Relaxed structures from a DFT study of Re at the Σ9 (221)[1-10] symmetric tilt grain boundary in bcc Mo

They can include metastable forms and reference structures, such as a clean host or a free molecule. Learned potentials proposed many of the starting structures, and made any amorphous part.

A periodic cell (143 Mo and 1 Re atoms), relaxed in r2SCAN with the first 21 atoms held:
144
Lattice="6.6838 6.6838 0 -6.6838 6.6838 0 0 0 25.7116" pbc="T T T"
Mo -2.228 5.874 0.525
Mo 2.228 5.874 0.525
Mo 0 12.558 0.525
Mo 0 4.36 0.55
Mo -2.228 11.044 0.55
Mo 2.228 11.044 0.55
Mo -2.228 2.847 0.97
Mo 2.228 2.847 0.97
Mo 0 9.531 0.97
Mo 0 1.44 1.784
Mo -2.228 8.124 1.784
Mo 2.228 8.124 1.784
Mo -2.228 5.255 23.908
Mo 2.228 5.255 23.908
Mo 0 11.939 23.908
Mo -4.456 6.87 24.622
Mo 0 6.87 24.622
Mo 4.456 6.87 24.622
Mo 0 1.664 24.924
Mo -2.228 8.348 24.924
Mo 2.228 8.348 24.924
Mo -4.455 6.613 2.278
Mo 0 6.613 2.278
Mo 4.457 6.613 2.279
Mo -2.228 5.049 2.839
Mo 2.228 5.049 2.839
Mo 0 11.733 2.839
Mo 2.228 10.285 3.249
Mo 0.001 3.601 3.251
Mo -2.228 10.284 3.251
Mo -4.455 8.803 3.807
Mo 0.001 8.804 3.807
Mo 4.456 8.804 3.807
Mo 0 0.65 4.368
Mo -2.229 7.334 4.368
Mo 2.228 7.334 4.368
Mo -4.455 5.832 4.878
Mo 0.001 5.832 4.879
Mo 4.456 5.832 4.879
Mo -2.228 4.34 5.391
Mo 2.228 4.34 5.392
Mo 0 11.024 5.391
Mo 0.001 2.857 5.921
Mo -2.228 9.541 5.921
Mo 2.229 9.54 5.924
Mo -4.456 8.059 6.443
Mo -0.002 8.058 6.441
Mo 4.457 8.058 6.441
Mo -2.228 6.567 6.979
Mo 2.228 6.567 6.978
Mo 0.001 13.251 6.979
Mo -4.454 5.088 7.501
Mo 0.002 5.085 7.502
Mo 4.457 5.085 7.502
Mo -2.226 3.594 8.017
Mo 2.228 3.592 8.019
Mo -0.001 10.278 8.017
Mo 0 2.116 8.536
Mo -2.227 8.8 8.536
Mo 2.228 8.806 8.525
Mo -4.455 7.303 9.083
Mo 0.002 7.304 9.08
Mo 4.455 7.304 9.08
Mo -2.225 5.824 9.596
Mo 2.228 5.827 9.594
Mo -0.002 12.508 9.595
Mo 0.006 4.348 10.161
Mo -2.232 11.032 10.16
Mo 2.229 11.029 10.155
Mo -2.229 2.86 10.641
Mo 2.228 2.859 10.645
Mo 0.001 9.543 10.641
Mo 0.001 1.436 11.054
Mo -2.226 8.119 11.054
Mo 2.23 8.122 11.051
Mo -4.455 6.495 11.761
Mo 0.014 6.511 11.766
Mo 4.444 6.512 11.766
Mo -2.222 5.022 12.074
Mo 2.23 5.039 12.078
Mo -0.002 11.706 12.074
Mo -0.003 0.793 13.38
Mo -2.241 2.293 13.396
Mo 2.227 2.312 13.402
Mo -2.225 7.478 13.38
Re 2.228 7.466 13.387
Mo 0.011 8.977 13.396
Mo 0.008 3.818 13.814
Mo -2.241 10.502 13.814
Mo 2.226 10.483 13.813
Mo -2.227 5.218 14.642
Mo 2.225 5.218 14.646
Mo -0.005 11.902 14.642
Mo -4.457 6.734 15.124
Mo 0.011 6.745 15.125
Mo 4.443 6.745 15.125
Mo -0.004 1.62 15.691
Mo -2.227 8.304 15.691
Mo 2.226 8.308 15.7
Mo -2.231 3.067 16.107
Mo 2.227 3.059 16.114
Mo 0.001 9.751 16.108
Mo -4.457 4.551 16.66
Mo 0.002 4.552 16.659
Mo 4.451 4.552 16.659
Mo -2.229 6.022 17.219
Mo 2.226 6.024 17.226
Mo -0.003 12.706 17.218
Mo -4.457 7.526 17.729
Mo 0 7.525 17.731
Mo 4.453 7.525 17.731
Mo -0.004 2.334 18.246
Mo -2.228 9.018 18.247
Mo 2.226 9.023 18.256
Mo -2.229 3.82 18.775
Mo 2.227 3.818 18.776
Mo -0.002 10.504 18.775
Mo -4.458 5.305 19.296
Mo -0.003 5.303 19.297
Mo 4.455 5.303 19.297
Mo -0.001 0.112 19.831
Mo -2.229 6.796 19.831
Mo 2.227 6.796 19.834
Mo -4.456 8.279 20.354
Mo -0.001 8.279 20.357
Mo 4.457 8.279 20.357
Mo -0.001 3.09 20.871
Mo -2.229 9.774 20.871
Mo 2.227 9.774 20.869
Mo -2.229 4.566 21.39
Mo 2.227 4.566 21.39
Mo -0.001 11.25 21.391
Mo -4.457 6.066 21.935
Mo -0.001 6.066 21.935
Mo 4.455 6.066 21.936
Mo -0.001 0.86 22.448
Mo -2.23 7.544 22.448
Mo 2.227 7.544 22.448
Mo -2.229 2.341 23.009
Mo 2.227 2.341 23.012
Mo -0.001 9.025 23.01
Mo -0.002 3.826 23.495
Mo -2.229 10.51 23.496
Mo 2.227 10.51 23.496

A periodic cell (143 Mo and 1 Re atoms), relaxed in r2SCAN with the first 21 atoms held:
144
Lattice="6.6838 6.6838 0 -6.6838 6.6838 0 0 0 25.7116" pbc="T T T"
Mo -2.228 5.874 0.525
Mo 2.228 5.874 0.525
Mo 0 12.558 0.525
Mo 0 4.36 0.55
Mo -2.228 11.044 0.55
Mo 2.228 11.044 0.55
Mo -2.228 2.847 0.97
Mo 2.228 2.847 0.97
Mo 0 9.531 0.97
Mo 0 1.44 1.784
Mo -2.228 8.124 1.784
Mo 2.228 8.124 1.784
Mo -2.228 5.255 23.908
Mo 2.228 5.255 23.908
Mo 0 11.939 23.908
Mo -4.456 6.87 24.622
Mo 0 6.87 24.622
Mo 4.456 6.87 24.622
Mo 0 1.664 24.924
Mo -2.228 8.348 24.924
Mo 2.228 8.348 24.924
Mo -4.455 6.609 2.28
Mo 0.001 6.609 2.28
Mo 4.457 6.609 2.28
Mo -2.228 5.043 2.839
Mo 2.228 5.043 2.839
Mo 0 11.727 2.838
Mo 0.001 3.595 3.253
Mo -2.228 10.279 3.252
Mo 2.229 10.279 3.253
Mo -4.455 8.796 3.807
Mo 0.001 8.796 3.807
Mo 4.457 8.796 3.807
Mo 0 0.642 4.371
Mo -2.228 7.325 4.37
Mo 2.228 7.325 4.37
Mo -4.455 5.822 4.879
Mo 0 5.822 4.88
Mo 4.456 5.822 4.878
Mo -2.228 4.329 5.394
Mo 2.228 4.329 5.394
Mo 0 11.013 5.392
Mo 0.001 2.845 5.924
Mo -2.228 9.529 5.922
Mo 2.229 9.529 5.923
Mo -4.456 8.045 6.445
Mo 0 8.043 6.443
Mo 4.455 8.045 6.445
Mo -2.229 6.551 6.98
Mo 2.231 6.551 6.98
Mo 0.001 13.237 6.976
Mo -4.457 5.069 7.504
Mo 0.001 5.07 7.506
Mo 4.46 5.069 7.504
Mo -2.229 3.575 8.024
Mo 2.231 3.575 8.024
Mo 0.001 10.259 8.018
Mo 0.001 2.099 8.534
Mo -2.226 8.782 8.535
Mo 2.228 8.782 8.535
Mo -4.456 7.279 9.089
Mo 0.001 7.274 9.075
Mo 4.458 7.279 9.089
Mo -2.233 5.804 9.599
Mo 2.234 5.804 9.6
Mo 0.001 12.49 9.595
Mo 0.001 4.32 10.166
Mo -2.216 11.008 10.171
Mo 2.218 11.009 10.171
Mo -2.229 2.838 10.644
Mo 2.23 2.838 10.644
Mo 0.001 9.52 10.636
Mo 0.002 1.415 11.042
Mo -2.22 8.1 11.044
Mo 2.224 8.1 11.044
Mo -4.476 6.452 11.805
Mo 0.001 6.488 11.771
Mo 4.479 6.452 11.804
Mo -2.227 5.014 12.072
Mo 2.231 5.014 12.072
Re 0.002 11.664 12.073
Mo 0 0.817 13.372
Mo -2.23 2.327 13.404
Mo 2.228 2.327 13.404
Mo -2.232 7.501 13.376
Mo 2.232 7.501 13.376
Mo -0.001 9.023 13.393
Mo -0.002 3.839 13.807
Mo -2.221 10.536 13.797
Mo 2.217 10.536 13.798
Mo -2.234 5.25 14.638
Mo 2.229 5.249 14.638
Mo -0.002 11.939 14.624
Mo -4.458 6.761 15.14
Mo -0.001 6.76 15.13
Mo 4.456 6.761 15.14
Mo -0.002 1.637 15.688
Mo -2.226 8.325 15.689
Mo 2.223 8.325 15.689
Mo -2.231 3.089 16.099
Mo 2.229 3.089 16.099
Mo -0.001 9.777 16.096
Mo -4.461 4.571 16.659
Mo -0.002 4.568 16.658
Mo 4.458 4.571 16.659
Mo -2.229 6.038 17.221
Mo 2.225 6.039 17.222
Mo -0.002 12.727 17.229
Mo -4.457 7.543 17.73
Mo -0.001 7.541 17.73
Mo 4.454 7.543 17.73
Mo -0.002 2.353 18.244
Mo -2.229 9.034 18.242
Mo 2.225 9.034 18.242
Mo -2.23 3.833 18.774
Mo 2.227 3.833 18.773
Mo -0.001 10.517 18.774
Mo -4.457 5.315 19.297
Mo -0.002 5.316 19.296
Mo 4.452 5.315 19.297
Mo -0.001 0.123 19.829
Mo -2.229 6.808 19.831
Mo 2.227 6.808 19.831
Mo -4.456 8.289 20.354
Mo -0.001 8.289 20.354
Mo 4.455 8.289 20.354
Mo -0.001 3.098 20.869
Mo -2.229 9.783 20.87
Mo 2.227 9.783 20.87
Mo -2.229 4.574 21.389
Mo 2.226 4.574 21.389
Mo -0.001 11.258 21.388
Mo -4.457 6.073 21.935
Mo -0.001 6.072 21.935
Mo 4.455 6.073 21.935
Mo -0.001 0.865 22.448
Mo -2.229 7.549 22.448
Mo 2.226 7.549 22.448
Mo -2.229 2.345 23.01
Mo 2.227 2.345 23.01
Mo -0.001 9.029 23.01
Mo -0.002 3.829 23.495
Mo -2.229 10.513 23.495
Mo 2.226 10.513 23.495

A periodic cell (144 Mo and 1 Re atoms), relaxed in r2SCAN with the first 21 atoms held:
145
Lattice="6.6838 6.6838 0 -6.6838 6.6838 0 0 0 25.7116" pbc="T T T"
Mo -2.228 5.874 0.525
Mo 2.228 5.874 0.525
Mo 0 12.558 0.525
Mo 0 4.36 0.55
Mo -2.228 11.044 0.55
Mo 2.228 11.044 0.55
Mo -2.228 2.847 0.97
Mo 2.228 2.847 0.97
Mo 0 9.531 0.97
Mo 0 1.44 1.784
Mo -2.228 8.124 1.784
Mo 2.228 8.124 1.784
Mo -2.228 5.255 23.908
Mo 2.228 5.255 23.908
Mo 0 11.939 23.908
Mo -4.456 6.87 24.622
Mo 0 6.87 24.622
Mo 4.456 6.87 24.622
Mo 0 1.664 24.924
Mo -2.228 8.348 24.924
Mo 2.228 8.348 24.924
Mo -4.455 6.607 2.256
Mo 0 6.607 2.256
Mo 4.456 6.609 2.252
Mo -2.227 5.039 2.824
Mo 2.228 5.04 2.824
Mo 0 11.724 2.823
Mo -0.002 3.595 3.233
Mo -2.228 10.278 3.225
Mo 2.231 10.279 3.233
Mo -4.459 8.794 3.783
Mo 0.004 8.795 3.783
Mo 4.456 8.796 3.778
Mo 0.001 0.638 4.339
Mo -2.228 7.321 4.34
Mo 2.227 7.322 4.339
Mo -4.457 5.815 4.846
Mo 0.001 5.818 4.845
Mo 4.456 5.823 4.84
Mo -2.228 4.329 5.364
Mo 2.224 4.324 5.351
Mo 0.004 11.006 5.351
Mo -0.011 2.842 5.887
Mo -2.228 9.523 5.87
Mo 2.24 9.525 5.888
Mo -4.465 8.034 6.402
Mo 0.008 8.033 6.403
Mo 4.455 8.045 6.401
Mo -2.228 6.536 6.929
Mo 2.225 6.553 6.933
Mo 0.004 13.236 6.933
Mo 4.457 5.085 7.414
Mo -4.461 5.054 7.463
Mo 0.008 5.053 7.464
Mo -2.227 3.578 7.993
Mo 2.209 3.564 7.952
Mo 0.019 10.247 7.952
Mo -2.228 8.758 8.428
Mo -0.017 2.084 8.493
Mo 2.245 8.768 8.493
Mo -4.462 7.265 9.026
Mo 0.007 7.264 9.026
Mo 4.456 7.299 9.034
Mo -2.228 5.749 9.538
Mo 2.217 5.809 9.561
Mo 0.012 12.493 9.561
Mo -2.228 11.039 9.865
Mo 0.012 4.318 10.139
Mo 2.217 11.002 10.136
Mo 2.181 2.802 10.535
Mo 0.046 9.485 10.534
Mo -2.229 2.822 10.611
Mo -2.228 7.933 10.913
Mo 0.017 1.418 11.043
Mo 2.212 8.102 11.043
Mo 4.458 6.489 11.729
Mo -4.442 6.461 11.778
Mo -0.014 6.459 11.78
Mo -2.228 5.004 12.069
Mo 2.259 4.997 12.084
Re -2.226 10.132 12.125
Mo -0.029 11.68 12.082
Mo -0.044 0.798 13.388
Mo -2.227 2.337 13.415
Mo 2.274 7.483 13.388
Mo -2.228 7.62 13.38
Mo 2.161 2.321 13.462
Mo 0.067 9.004 13.461
Mo -0.007 3.851 13.881
Mo 2.232 10.533 13.88
Mo -2.229 10.66 14.409
Mo -2.228 5.3 14.636
Mo 2.169 5.301 14.732
Mo 0.056 11.986 14.731
Mo -4.447 6.802 15.157
Mo -0.01 6.806 15.157
Mo 4.455 6.816 15.205
Mo -0.012 1.661 15.721
Mo 2.238 8.345 15.722
Mo -2.229 8.323 15.766
Mo -2.229 3.122 16.133
Mo 2.186 3.1 16.191
Mo 0.041 9.784 16.191
Mo -4.436 4.587 16.706
Mo -0.021 4.588 16.707
Mo 4.456 4.618 16.837
Mo -2.229 6.054 17.255
Mo 2.209 6.074 17.284
Mo 0.016 12.758 17.284
Mo -4.458 7.561 17.775
Mo -0.001 7.561 17.776
Mo 4.455 7.581 17.79
Mo -0.016 2.368 18.288
Mo -2.229 9.047 18.316
Mo 2.241 9.052 18.289
Mo 2.212 3.849 18.831
Mo -2.229 3.858 18.814
Mo 0.015 10.533 18.832
Mo -4.454 5.331 19.334
Mo -0.006 5.33 19.335
Mo 4.454 5.342 19.357
Mo 0.004 0.142 19.873
Mo -2.229 6.821 19.867
Mo 2.223 6.826 19.872
Mo -4.459 8.303 20.389
Mo 0.003 8.303 20.389
Mo 4.456 8.306 20.395
Mo -0.006 3.112 20.902
Mo -2.229 9.794 20.907
Mo 2.233 9.795 20.903
Mo -2.229 4.585 21.412
Mo 2.225 4.584 21.418
Mo 0.001 11.268 21.418
Mo -4.455 6.082 21.962
Mo -0.003 6.083 21.961
Mo 4.455 6.085 21.965
Mo 0.001 0.874 22.468
Mo -2.229 7.557 22.465
Mo 2.226 7.558 22.468
Mo -2.227 2.355 23.038
Mo 2.227 2.353 23.033
Mo 0 9.038 23.032
Mo -0.002 3.834 23.512
Mo -2.228 10.515 23.514
Mo 2.227 10.517 23.513

A periodic cell (143 Mo and 1 Re atoms), relaxed in r2SCAN with the first 21 atoms held:
144
Lattice="6.6838 6.6838 0 -6.6838 6.6838 0 0 0 25.7116" pbc="T T T"
Mo -2.228 5.874 0.525
Mo 2.228 5.874 0.525
Mo 0 12.558 0.525
Mo 0 4.36 0.55
Mo -2.228 11.044 0.55
Mo 2.228 11.044 0.55
Mo -2.228 2.847 0.97
Mo 2.228 2.847 0.97
Mo 0 9.531 0.97
Mo 0 1.44 1.784
Mo -2.228 8.124 1.784
Mo 2.228 8.124 1.784
Mo -2.228 5.255 23.908
Mo 2.228 5.255 23.908
Mo 0 11.939 23.908
Mo -4.456 6.87 24.622
Mo 0 6.87 24.622
Mo 4.456 6.87 24.622
Mo 0 1.664 24.924
Mo -2.228 8.348 24.924
Mo 2.228 8.348 24.924
Mo -4.455 6.615 2.279
Mo 0 6.614 2.279
Mo 4.456 6.615 2.279
Mo -2.228 5.051 2.84
Mo 2.228 5.051 2.84
Mo 0 11.735 2.84
Mo 0.001 3.603 3.25
Mo -2.227 10.287 3.251
Mo 2.228 10.287 3.251
Mo -4.455 8.807 3.807
Mo 0.001 8.807 3.807
Mo 4.456 8.807 3.807
Mo -0.001 0.654 4.368
Mo -2.228 7.338 4.369
Mo 2.227 7.338 4.369
Mo -4.455 5.836 4.879
Mo 0 5.836 4.879
Mo 4.456 5.836 4.879
Mo -2.228 4.345 5.392
Mo 2.228 4.345 5.392
Mo 0 11.029 5.393
Mo 0 2.862 5.923
Mo -2.227 9.546 5.922
Mo 2.228 9.546 5.922
Mo -4.456 8.064 6.443
Mo 0 8.065 6.445
Mo 4.455 8.064 6.443
Mo -2.227 6.573 6.978
Mo 2.228 6.574 6.978
Mo 0.001 13.257 6.979
Mo -4.454 5.091 7.502
Mo 0.001 5.091 7.5
Mo 4.457 5.091 7.502
Mo -2.228 3.599 8.019
Mo 2.229 3.599 8.019
Mo 0.001 10.284 8.02
Mo 0 2.126 8.538
Mo -2.226 8.809 8.539
Mo 2.227 8.809 8.539
Mo -4.455 7.312 9.078
Mo 0 7.31 9.081
Mo 4.456 7.312 9.078
Mo -2.224 5.831 9.592
Mo 2.225 5.831 9.592
Mo 0 12.516 9.591
Mo 0.001 4.354 10.157
Mo -2.221 11.04 10.157
Mo 2.222 11.04 10.157
Mo -2.227 2.872 10.648
Mo 2.227 2.872 10.648
Mo 0 9.565 10.661
Mo 0.002 1.441 11.06
Mo -2.224 8.131 11.056
Mo 2.227 8.131 11.056
Mo -4.446 6.527 11.732
Mo 4.448 6.526 11.733
Mo 0.001 6.516 11.759
Mo -2.23 5.037 12.071
Mo 2.232 5.038 12.071
Mo 0.001 11.74 12.106
Mo 0.001 0.767 13.393
Mo -2.224 2.305 13.4
Mo 2.222 2.305 13.401
Mo -2.23 7.482 13.384
Mo 2.229 7.483 13.384
Mo -0.002 9.005 13.413
Mo -0.002 3.807 13.802
Mo -2.214 10.512 13.806
Mo 2.208 10.512 13.805
Mo -2.234 5.218 14.643
Mo 2.23 5.218 14.644
Re -0.002 11.877 14.681
Mo -4.471 6.721 15.119
Mo -0.001 6.731 15.126
Mo 4.468 6.722 15.119
Mo -0.002 1.615 15.697
Mo -2.228 8.299 15.697
Mo 2.225 8.299 15.698
Mo -2.229 3.06 16.101
Mo 2.226 3.06 16.101
Mo -0.001 9.729 16.118
Mo -4.464 4.543 16.658
Mo -0.002 4.542 16.654
Mo 4.461 4.543 16.657
Mo -2.233 6.015 17.217
Mo 2.229 6.015 17.217
Mo -0.002 12.7 17.233
Mo -4.458 7.517 17.728
Mo -0.001 7.512 17.735
Mo 4.455 7.517 17.728
Mo -0.002 2.33 18.244
Mo -2.231 9.011 18.246
Mo 2.227 9.011 18.246
Mo -2.231 3.813 18.772
Mo 2.229 3.812 18.772
Mo -0.001 10.496 18.778
Mo -4.458 5.297 19.297
Mo -0.002 5.297 19.293
Mo 4.453 5.297 19.297
Mo -0.001 0.108 19.835
Mo -2.231 6.79 19.831
Mo 2.228 6.79 19.832
Mo -4.457 8.275 20.354
Mo 0 8.273 20.355
Mo 4.456 8.275 20.355
Mo -0.001 3.086 20.869
Mo -2.229 9.769 20.871
Mo 2.227 9.77 20.871
Mo -2.228 4.562 21.389
Mo 2.226 4.562 21.389
Mo -0.001 11.246 21.391
Mo -4.456 6.063 21.936
Mo -0.001 6.063 21.935
Mo 4.455 6.063 21.936
Mo -0.001 0.858 22.447
Mo -2.23 7.541 22.447
Mo 2.227 7.541 22.447
Mo -2.229 2.339 23.011
Mo 2.227 2.339 23.011
Mo -0.001 9.023 23.013
Mo -0.002 3.825 23.495
Mo -2.23 10.509 23.495
Mo 2.227 10.509 23.495

A periodic cell (143 Mo and 1 Re atoms), relaxed in r2SCAN with the first 21 atoms held:
144
Lattice="6.6838 6.6838 0 -6.6838 6.6838 0 0 0 25.7116" pbc="T T T"
Mo -2.228 5.874 0.525
Mo 2.228 5.874 0.525
Mo 0 12.558 0.525
Mo 0 4.36 0.55
Mo -2.228 11.044 0.55
Mo 2.228 11.044 0.55
Mo -2.228 2.847 0.97
Mo 2.228 2.847 0.97
Mo 0 9.531 0.97
Mo 0 1.44 1.784
Mo -2.228 8.124 1.784
Mo 2.228 8.124 1.784
Mo -2.228 5.255 23.908
Mo 2.228 5.255 23.908
Mo 0 11.939 23.908
Mo -4.456 6.87 24.622
Mo 0 6.87 24.622
Mo 4.456 6.87 24.622
Mo 0 1.664 24.924
Mo -2.228 8.348 24.924
Mo 2.228 8.348 24.924
Mo -4.456 6.61 2.278
Mo 0.001 6.61 2.278
Mo 4.457 6.61 2.278
Mo -2.228 5.044 2.838
Mo 2.228 5.045 2.838
Mo 0 11.729 2.838
Mo 0.001 3.596 3.252
Mo -2.228 10.28 3.25
Mo 2.229 10.28 3.25
Mo -4.456 8.798 3.807
Mo 0.001 8.797 3.806
Mo 4.457 8.798 3.807
Mo 0 0.645 4.369
Mo -2.229 7.327 4.368
Mo 2.228 7.327 4.368
Mo -4.456 5.826 4.878
Mo 0 5.823 4.878
Mo 4.457 5.826 4.878
Mo -2.229 4.331 5.392
Mo 2.228 4.331 5.392
Mo 0 11.017 5.387
Mo 0.001 2.846 5.923
Mo -2.228 9.532 5.921
Mo 2.229 9.532 5.921
Mo -4.455 8.048 6.445
Mo 0 8.048 6.44
Mo 4.455 8.048 6.446
Mo -2.227 6.556 6.979
Mo 2.228 6.556 6.979
Mo 0.001 13.239 6.983
Mo -4.454 5.074 7.502
Mo 0.001 5.07 7.501
Mo 4.456 5.074 7.502
Mo -2.227 3.579 8.021
Mo 2.229 3.579 8.021
Mo 0.001 10.263 8.007
Mo 0.001 2.099 8.538
Mo -2.225 8.789 8.531
Mo 2.226 8.79 8.531
Mo -4.451 7.287 9.09
Mo 0.001 7.281 9.072
Mo 4.453 7.287 9.09
Mo -2.228 5.815 9.596
Mo 2.229 5.815 9.596
Mo 0.001 12.487 9.591
Mo 0.001 4.329 10.163
Mo -2.226 11.011 10.158
Mo 2.229 11.012 10.159
Mo -2.229 2.848 10.644
Mo 2.229 2.847 10.645
Re 0 9.521 10.6
Mo 0.002 1.413 11.05
Mo -2.211 8.12 11.052
Mo 2.215 8.12 11.052
Mo -4.468 6.469 11.785
Mo 0.001 6.509 11.751
Mo 4.47 6.47 11.785
Mo -2.226 5.022 12.074
Mo 2.23 5.022 12.073
Mo 0.002 11.655 12.062
Mo 0 0.819 13.38
Mo -2.23 2.326 13.407
Mo 2.228 2.326 13.406
Mo -2.23 7.495 13.378
Mo 2.231 7.495 13.378
Mo 0 9.017 13.362
Mo -0.002 3.842 13.804
Mo -2.241 10.525 13.846
Mo 2.237 10.525 13.847
Mo -2.229 5.244 14.645
Mo 2.224 5.244 14.644
Mo -0.002 11.933 14.627
Mo -4.455 6.76 15.135
Mo -0.001 6.767 15.126
Mo 4.453 6.76 15.135
Mo -0.001 1.637 15.694
Mo -2.225 8.323 15.692
Mo 2.222 8.323 15.692
Mo -2.226 3.086 16.107
Mo 2.224 3.086 16.107
Mo -0.001 9.771 16.101
Mo -4.459 4.568 16.662
Mo -0.001 4.567 16.662
Mo 4.456 4.569 16.662
Mo -2.229 6.038 17.224
Mo 2.225 6.038 17.224
Mo -0.002 12.722 17.221
Mo -4.456 7.541 17.733
Mo -0.001 7.541 17.732
Mo 4.454 7.541 17.733
Mo -0.002 2.348 18.248
Mo -2.23 9.033 18.245
Mo 2.226 9.033 18.245
Mo -2.23 3.833 18.776
Mo 2.227 3.833 18.776
Mo -0.001 10.516 18.776
Mo -4.459 5.315 19.297
Mo -0.002 5.315 19.298
Mo 4.454 5.315 19.297
Mo -0.001 0.123 19.833
Mo -2.229 6.807 19.833
Mo 2.227 6.807 19.833
Mo -4.456 8.289 20.356
Mo 0 8.289 20.355
Mo 4.455 8.289 20.356
Mo -0.001 3.098 20.871
Mo -2.229 9.782 20.872
Mo 2.227 9.782 20.872
Mo -2.229 4.574 21.39
Mo 2.227 4.574 21.39
Mo -0.001 11.258 21.39
Mo -4.457 6.072 21.936
Mo -0.001 6.073 21.936
Mo 4.455 6.072 21.936
Mo -0.001 0.865 22.448
Mo -2.229 7.549 22.448
Mo 2.226 7.549 22.448
Mo -2.229 2.345 23.012
Mo 2.227 2.345 23.012
Mo -0.001 9.029 23.012
Mo -0.002 3.829 23.496
Mo -2.229 10.513 23.496
Mo 2.226 10.513 23.495

A periodic cell (143 Mo and 1 Re atoms), relaxed in r2SCAN with the first 21 atoms held:
144
Lattice="6.6838 6.6838 0 -6.6838 6.6838 0 0 0 25.7116" pbc="T T T"
Mo -2.228 5.874 0.525
Mo 2.228 5.874 0.525
Mo 0 12.558 0.525
Mo 0 4.36 0.55
Mo -2.228 11.044 0.55
Mo 2.228 11.044 0.55
Mo -2.228 2.847 0.97
Mo 2.228 2.847 0.97
Mo 0 9.531 0.97
Mo 0 1.44 1.784
Mo -2.228 8.124 1.784
Mo 2.228 8.124 1.784
Mo -2.228 5.255 23.908
Mo 2.228 5.255 23.908
Mo 0 11.939 23.908
Mo -4.456 6.87 24.622
Mo 0 6.87 24.622
Mo 4.456 6.87 24.622
Mo 0 1.664 24.924
Mo -2.228 8.348 24.924
Mo 2.228 8.348 24.924
Mo -4.455 6.61 2.283
Mo 0 6.612 2.279
Mo 4.457 6.612 2.28
Mo -2.227 5.046 2.837
Mo 2.228 5.048 2.839
Mo -0.001 11.73 2.837
Mo 0.001 3.599 3.253
Mo -2.227 10.283 3.253
Mo 2.229 10.282 3.251
Mo -4.455 8.804 3.806
Mo 0 8.802 3.806
Mo 4.457 8.801 3.806
Mo -0.001 0.649 4.369
Mo -2.228 7.332 4.369
Mo 2.228 7.33 4.368
Mo -4.455 5.833 4.87
Mo 0 5.829 4.878
Mo 4.457 5.829 4.878
Mo -2.23 4.339 5.395
Mo 2.228 4.337 5.395
Mo 0.002 11.023 5.395
Mo 0 2.855 5.923
Mo -2.227 9.539 5.923
Mo 2.229 9.538 5.92
Mo -4.456 8.052 6.445
Mo 0.001 8.055 6.443
Mo 4.454 8.055 6.443
Mo -2.228 6.564 6.979
Mo 2.229 6.56 6.975
Mo 0.001 13.248 6.979
Mo -4.454 5.078 7.513
Mo 0 5.082 7.505
Mo 4.458 5.082 7.505
Mo -2.227 3.589 8.014
Mo 2.229 3.588 8.021
Mo 0.001 10.273 8.014
Mo -0.001 2.112 8.539
Mo -2.226 8.796 8.539
Mo 2.229 8.793 8.529
Mo -4.455 7.302 9.081
Mo 0.006 7.302 9.08
Mo 4.452 7.302 9.08
Mo -2.229 5.819 9.594
Mo 2.228 5.824 9.597
Mo 0.002 12.503 9.594
Re 2.229 11.03 10.103
Mo -0.003 4.344 10.161
Mo -2.223 11.027 10.161
Mo -2.237 2.861 10.636
Mo 2.228 2.86 10.647
Mo 0.01 9.544 10.636
Mo 0.001 1.433 11.053
Mo -2.225 8.117 11.053
Mo 2.229 8.137 11.05
Mo -4.455 6.487 11.747
Mo -0.008 6.499 11.76
Mo 4.465 6.499 11.76
Mo -2.259 5.014 12.065
Mo 2.23 5.031 12.075
Mo 0.034 11.698 12.065
Mo 0.008 0.794 13.38
Mo -2.225 2.312 13.399
Mo 2.227 2.315 13.405
Mo -2.237 7.478 13.38
Mo 2.228 7.485 13.375
Mo -0.005 8.995 13.399
Mo -0.004 3.828 13.805
Mo -2.228 10.511 13.805
Mo 2.225 10.5 13.84
Mo -2.225 5.225 14.639
Mo 2.226 5.23 14.645
Mo -0.008 11.909 14.639
Mo -4.457 6.742 15.129
Mo -0.001 6.745 15.131
Mo 4.455 6.745 15.132
Mo -0.002 1.625 15.691
Mo -2.229 8.309 15.691
Mo 2.226 8.31 15.692
Mo -2.226 3.073 16.106
Mo 2.227 3.073 16.103
Mo -0.004 9.757 16.106
Mo -4.457 4.555 16.659
Mo -0.001 4.555 16.661
Mo 4.454 4.556 16.661
Mo -2.231 6.026 17.222
Mo 2.226 6.026 17.223
Mo -0.002 12.71 17.222
Mo -4.457 7.529 17.731
Mo -0.001 7.529 17.731
Mo 4.454 7.529 17.731
Mo -0.001 2.338 18.245
Mo -2.231 9.022 18.245
Mo 2.226 9.022 18.245
Mo -2.229 3.822 18.775
Mo 2.227 3.823 18.775
Mo -0.001 10.506 18.775
Mo -4.458 5.306 19.297
Mo -0.002 5.305 19.297
Mo 4.454 5.306 19.297
Mo -0.001 0.115 19.832
Mo -2.229 6.798 19.832
Mo 2.227 6.799 19.833
Mo -4.456 8.281 20.355
Mo 0 8.281 20.355
Mo 4.456 8.281 20.355
Mo -0.001 3.092 20.871
Mo -2.229 9.776 20.871
Mo 2.227 9.776 20.871
Mo -2.229 4.568 21.39
Mo 2.227 4.568 21.39
Mo -0.001 11.252 21.39
Mo -4.457 6.068 21.935
Mo -0.001 6.068 21.936
Mo 4.455 6.068 21.936
Mo -0.001 0.861 22.448
Mo -2.229 7.545 22.448
Mo 2.227 7.545 22.448
Mo -2.229 2.342 23.012
Mo 2.227 2.342 23.012
Mo -0.001 9.026 23.012
Mo -0.002 3.827 23.495
Mo -2.229 10.511 23.496
Mo 2.227 10.511 23.495
